Relaxed crystal structures

Ba2Pd5Sn3 (Ibam), relaxed in r2SCAN:
{"group": "Ibam", "cell": {"a": 11.134, "b": 12.862, "c": 6.568}, "sites": [["Ba", "8j", 0.2345, 0.1305, 0], ["Pd", "4a", 0, 0, 0.25], ["Pd", "8g", 0, 0.2815, 0.25], ["Pd", "8j", 0.1615, 0.3945, 0], ["Sn", "4b", 0.5, 0, 0.25], ["Sn", "8j", 0.0978, 0.8603, 0]]}

Ba3Sn5 (Cmcm), relaxed in r2SCAN:
{"group": "Cmcm", "cell": {"a": 11.116, "b": 9.123, "c": 11.231}, "sites": [["Ba", "4c", 0, 0.1506, 0.25], ["Ba", "8e", 0.2946, 0, 0], ["Sn", "4c", 0, 0.5542, 0.25], ["Sn", "8f", 0, 0.194, 0.5618], ["Sn", "8g", 0.1906, 0.7876, 0.25]]}

Ba3Sn5 (Cmcm), relaxed in PBEsol:
{"group": "Cmcm", "cell": {"a": 10.913, "b": 8.903, "c": 11.06}, "sites": [["Ba", "4c", 0, 0.1467, 0.25], ["Ba", "8e", 0.294, 0, 0], ["Sn", "4c", 0, 0.5468, 0.25], ["Sn", "8f", 0, 0.1944, 0.5601], ["Sn", "8g", 0.1941, 0.7877, 0.25]]}

BaPd3Sn (Imma), relaxed in r2SCAN:
{"group": "Imma", "cell": {"a": 5.75, "b": 9.518, "c": 8.79}, "sites": [["Ba", "4e", 0, 0.25, 0.4532], ["Pd", "4e", 0, 0.25, 0.8608], ["Pd", "8g", 0.25, 0.5287, 0.25], ["Sn", "4a", 0, 0, 0]]}

Ba4Pd3 (C2/m), relaxed in r2SCAN:
{"group": "C2/m", "cell": {"a": 15.331, "b": 4.373, "c": 14.939, "beta": 92.21}, "sites": [["Ba", "4i", 0.9682, 0, 0.1272], ["Ba", "4i", 0.2293, 0, 0.1163], ["Ba", "4i", 0.1681, 0, 0.3737], ["Ba", "4i", 0.4263, 0, 0.3558], ["Pd", "4i", 0.5922, 0, 0.0295], ["Pd", "4i", 0.6031, 0, 0.228], ["Pd", "4i", 0.7915, 0, 0.2706]]}
